Relaxed structures from a DFT study of Mo(NtBu)2(NMe2)2 adsorbed on amorphous SiO2 with 4.1 Si-CH3 per nm²

They can include metastable forms and reference structures, such as a clean host or a free molecule. Learned potentials proposed many of the starting structures, and made any amorphous part.

A slab (C24H78MoN4O108Si58), relaxed in r2SCAN+rVV10 with the first 68 atoms held:
273
Lattice="16.9037 0 0 -0.0083 17.1644 0 0 0 35" pbc="T T F"
H 10.616 1.342 5
H 2.16 9.924 5
H 2.668 0.668 5.221
H 15.612 7.37 5.189
H 7.798 8.538 5.236
H 11.116 9.251 5.221
H 7.156 15.953 5.189
H 16.245 17.12 5.236
O 8.445 7.943 5.618
O 16.893 16.526 5.618
O 2.127 1.013 5.933
O 10.575 9.595 5.933
O 16.772 5.327 6.092
O 8.316 13.909 6.092
H 2.018 3.974 6.212
H 10.465 12.556 6.212
Si 10.798 1.415 6.449
Si 15.903 6.655 6.436
Si 2.342 9.997 6.449
Si 7.447 15.237 6.436
O 12.301 2.023 6.744
Si 9.534 8.569 6.654
O 3.845 10.605 6.744
Si 1.078 17.151 6.654
H 5.013 0.811 6.884
H 13.46 9.393 6.884
Si 1.007 4.649 7.027
Si 9.455 13.231 7.027
O 9.667 2.399 7.086
O 14.518 6.223 7.147
O 2.218 8.501 7.092
O 1.211 10.981 7.086
O 6.062 14.805 7.147
O 10.665 17.083 7.092
O 10.306 7.273 7.21
O 1.85 15.855 7.21
O 16.693 7.598 7.481
O 8.237 16.18 7.481
O 14.925 2.126 7.704
O 6.469 10.708 7.704
O 0.374 0.865 7.784
O 1.732 5.891 7.81
O 8.822 9.447 7.784
O 10.179 14.474 7.81
O 10.386 4.781 7.875
O 1.93 13.363 7.875
Si 13.327 1.973 8
O 0.263 3.551 7.951
Si 1.32 7.47 7.968
Si 4.871 10.555 8
O 8.71 12.133 7.951
Si 9.767 16.052 7.968
Si 16.445 2.143 8.301
Si 9.608 3.451 8.312
Si 10.825 6.255 8.346
Si 7.989 10.725 8.301
Si 1.152 12.034 8.312
Si 2.369 14.837 8.346
O 13.062 0.506 8.647
O 4.606 9.089 8.647
O 8.096 3.811 8.835
O 16.543 12.393 8.835
O 12.956 3.131 9.101
O 4.5 11.713 9.101
O 10.351 2.717 9.562
O 1.894 11.3 9.562
O 10.039 6.651 9.685
O 1.583 15.233 9.685
Si 5.171 0.887 8.335
Si 13.617 9.47 8.334
O 6.3 2.013 8.48
O 14.743 10.597 8.482
O 12.414 6.217 8.659
Si 14 6.536 8.666
O 3.958 14.8 8.658
Si 5.545 15.117 8.665
O 14.179 8.102 8.986
O 5.724 16.683 8.985
O 3.835 1.28 9.172
O 12.275 9.861 9.161
O 1.288 7.888 9.528
O 9.734 16.477 9.526
Si 7.008 2.905 9.595
Si 15.453 11.491 9.596
O 14.887 5.785 9.813
O 6.431 14.364 9.811
O 16.473 1.985 9.902
O 8.02 10.566 9.902
Si 13.233 0.084 10.202
Si 4.776 8.671 10.205
O 5.855 3.773 10.341
O 14.3 12.363 10.338
O 6.218 8.02 10.448
O 14.664 16.591 10.437
O 7.918 1.979 10.582
O 2.094 2.541 10.578
O 16.363 10.563 10.582
O 10.542 11.121 10.582
Si 3.278 1.434 10.688
Si 13.145 2.975 10.709
O 3.574 7.736 10.714
Si 11.726 10.014 10.68
Si 4.688 11.562 10.712
O 12.019 16.319 10.714
O 0.108 4.364 10.823
O 8.556 12.947 10.822
Si 9.479 2.347 10.916
Si 0.535 2.784 10.931
Si 1.02 10.926 10.915
Si 8.983 11.367 10.934
Si 15.474 4.88 11.027
Si 2.003 8.066 10.964
Si 7.017 13.461 11.024
Si 10.448 16.654 10.961
O 13.141 1.421 11.092
O 14.6 3.532 11.071
Si 10.102 7.362 11.132
O 4.674 10.008 11.094
O 6.149 12.109 11.064
Si 1.644 15.943 11.132
O 11.231 8.546 11.207
O 2.768 17.132 11.215
O 8.691 8.08 11.366
O 0.228 16.653 11.364
O 10.182 1.014 11.512
O 1.72 9.589 11.512
O 4.436 2.048 11.683
O 12.109 3.667 11.738
O 12.892 10.624 11.666
O 3.664 12.265 11.746
Si 5.211 3.489 11.809
O 9.371 3.668 11.846
Si 7.149 7.875 11.759
Si 13.656 12.069 11.807
O 0.918 12.244 11.848
Si 15.589 16.45 11.753
O 1.478 7.037 12.072
O 9.912 15.632 12.068
O 10.283 6.194 12.248
O 6.904 6.339 12.202
O 1.825 14.774 12.245
O 15.331 14.919 12.203
O 0.35 2.175 12.404
O 4.193 4.588 12.448
O 8.796 10.765 12.409
O 15.336 5.475 12.537
O 12.633 13.152 12.461
O 6.87 14.058 12.532
O 6.507 3.668 12.799
O 14.956 12.247 12.789
O 15.286 0.445 12.863
Si 9.722 4.823 12.931
O 6.84 9.029 12.876
Si 1.262 13.405 12.93
H 1.914 4.188 13.2
H 10.355 12.793 13.183
H 0.262 4.653 13.288
Si 6.913 5.176 13.328
H 8.707 13.277 13.266
Si 15.353 13.754 13.327
Si 12.172 3.555 13.396
Si 3.72 12.16 13.408
Si 16.168 1.689 13.504
Si 7.71 10.285 13.513
Si 1.726 6.573 13.626
Si 10.179 15.176 13.621
H 11.463 1.267 13.685
H 13.216 1.324 13.716
H 13.116 8.264 13.702
H 2.997 9.879 13.704
H 4.752 9.917 13.717
C 9.658 13.411 13.749
C 1.215 4.806 13.763
O 6.834 11.617 13.848
O 15.307 3.026 13.855
O 10.798 4.213 13.943
O 13.286 4.596 13.91
Si 14.896 4.615 13.891
O 8.425 5.116 13.865
H 11.701 9.3 13.913
O 2.335 12.802 13.948
O 4.823 13.209 13.932
Si 6.433 13.207 13.892
O 16.867 13.704 13.857
C 12.319 1.844 14.038
Si 4.234 5.182 14.007
O 3.334 6.532 14.003
C 3.863 10.447 14.047
Si 12.668 13.771 14.013
O 11.793 15.139 13.971
O 5.777 5.599 14.394
C 12.638 8.976 14.392
O 14.219 14.162 14.4
H 16.726 7.859 14.477
H 13.287 9.844 14.499
H 8.293 16.492 14.476
H 9.813 0.222 14.6
H 1.317 8.788 14.574
C 0.885 7.796 14.722
C 9.35 16.402 14.727
H 0.762 0.23 14.773
H 3.091 3.125 14.85
H 1.177 4.439 14.787
H 9.189 8.835 14.815
H 9.611 13.028 14.766
H 12.2 6.414 14.893
H 11.501 11.746 14.9
C 0.105 1.069 15.014
C 8.549 9.692 15.036
H 12.29 1.869 15.13
H 10.669 7.267 15.106
H 3.845 10.471 15.139
C 3.791 3.865 15.234
H 15.431 11.591 15.297
C 12.164 12.522 15.28
H 16.167 9.992 15.413
H 0.708 1.85 15.483
H 4.711 3.348 15.514
C 15.372 5.445 15.46
H 14.845 6.401 15.541
C 11.665 7.11 15.547
H 9.176 10.468 15.482
C 6.938 14.036 15.453
H 6.488 15.03 15.486
H 16.43 5.62 15.617
H 8.003 14.136 15.628
H 16.279 0.718 15.747
N 12.385 8.362 15.677
H 13.052 12.028 15.682
H 0.981 7.547 15.78
H 7.817 9.374 15.782
H 9.435 16.131 15.781
C 16.091 10.966 15.898
H 0.176 11.43 15.92
H 3.37 4.295 16.145
H 11.663 13.008 16.12
H 15.007 4.811 16.272
H 6.506 13.458 16.274
H 11.529 6.636 16.52
N 14.205 10.238 17.199
C 15.523 10.812 17.312
Mo 12.904 9.081 17.43
H 14.741 12.837 17.366
H 16.494 8.922 17.705
H 13.241 5.086 17.998
C 15.386 12.192 17.967
H 16.365 12.669 18.049
C 16.428 9.914 18.155
N 11.41 10.08 18.243
H 0.528 10.338 18.224
H 15.509 6.243 18.309
H 9.326 9.783 18.32
H 10.491 11.974 18.26
H 12.267 11.983 18.321
H 10.292 8.304 18.361
N 13.272 7.702 18.456
C 10.255 9.339 18.705
C 11.377 11.461 18.664
C 12.979 5.381 19.015
H 14.956 12.099 18.966
H 11.896 5.507 19.066
H 16.02 9.806 19.162
C 15.204 6.5 19.324
C 13.685 6.692 19.386
H 15.713 7.42 19.612
H 13.269 4.58 19.699
H 10.193 9.331 19.803
H 11.325 11.542 19.761
H 15.517 5.7 19.999
C 13.27 7.125 20.798
H 12.19 7.269 20.845
H 13.755 8.068 21.058
H 13.556 6.368 21.532

The free adsorbate (C12H30MoN4), relaxed in r2SCAN+rVV10:
47
C12H30MoN4
Mo -0.133 0.616 -0.443
C 3.775 0.131 0.561
C 2.428 -0.129 1.246
C 2.379 0.589 2.6
C 2.224 -1.633 1.443
N 1.388 0.407 0.41
H 3.921 1.201 0.408
H 3.807 -0.365 -0.41
H 4.596 -0.249 1.174
H 1.412 0.425 3.077
H 3.165 0.216 3.259
H 2.518 1.663 2.465
H 2.237 -2.144 0.479
H 1.262 -1.822 1.92
H 3.015 -2.05 2.072
C -2.18 -1.875 1.63
C -1.968 -1.894 0.113
C -1.107 -3.095 -0.287
C -3.323 -1.962 -0.603
N -1.309 -0.679 -0.284
H -1.219 -1.816 2.144
H -2.776 -1.007 1.918
H -2.699 -2.78 1.957
H -0.931 -3.091 -1.364
H -0.142 -3.052 0.219
H -1.604 -4.03 -0.017
H -3.937 -1.1 -0.336
H -3.859 -2.871 -0.323
H -3.18 -1.962 -1.685
C -2.412 2.458 0.338
N -0.983 2.236 0.287
C -0.242 3.356 0.828
H -2.702 3.329 -0.268
H -2.949 1.588 -0.036
H -2.74 2.655 1.369
H -0.427 4.272 0.25
H 0.827 3.152 0.812
H -0.541 3.558 1.867
C 1.576 1.254 -2.864
N 0.303 0.789 -2.354
C -0.621 0.46 -3.419
H 2.264 1.458 -2.046
H 1.456 2.175 -3.453
H 2.031 0.501 -3.524
H -1.556 0.079 -3.012
H -0.195 -0.305 -4.085
H -0.847 1.341 -4.036
